Relaxed structures: Pnma Sb2S3(100) on F-43m ZnSe(110)

1 cell of Sb2S3(100) on 2 of ZnSe(110), with [010] along [1-10]; the film is strained by +4.0% and +0.6% in the plane and −1.8% along its normal. The learned potential PET-MAD placed the film on the substrate, for up to three pairs of terminations. DFT then relaxed up to 6 Å on each side of the interface, with the rest of the substrate held and the rest of the film rigid, and the same atoms of each slab alone.

The strained slab of Pnma Sb2S3(100) alone (24 S and 16 Sb atoms), relaxed in r2SCAN+rVV10:
40
Lattice="3.9914 0 0 0 11.2894 0 0 0 34.56" pbc="T T F"
S 3.955 5.215 6.577
Sb 1.96 3.577 7.223
S 1.956 8.03 7.373
S 3.945 1.723 8.28
Sb 3.949 6.92 8.506
Sb 1.961 10.752 9.126
S 1.959 4.424 9.5
S 3.957 9.482 10.148
Sb 3.893 2.687 10.53
S 1.952 0.934 11.15
S 3.971 6.657 12.185
Sb 1.978 8.368 12.806
S 1.973 3.877 13.11
S 3.974 10.117 13.878
Sb 3.969 5.096 14.169
Sb 1.98 1.133 14.776
S 1.975 7.391 15.056
S 3.977 2.325 15.849
Sb 3.975 9.153 16.137
S 1.976 10.856 16.76
S 3.971 5.213 17.8
Sb 1.968 3.507 18.436
S 1.977 7.987 18.724
S 3.969 1.752 19.499
Sb 3.973 6.774 19.784
Sb 1.97 10.739 20.404
S 1.975 4.478 20.692
S 3.964 9.54 21.47
Sb 3.966 2.714 21.754
S 1.974 1.005 22.395
S 3.966 6.581 23.408
Sb 1.965 8.32 24.048
S 1.971 3.832 24.423
S 3.971 10.042 25.07
Sb 3.967 5.127 25.436
Sb 1.971 1.296 26.072
S 1.972 7.321 26.283
S 3.966 2.364 27.226
Sb 3.97 9.208 27.349
S 1.973 10.831 27.983
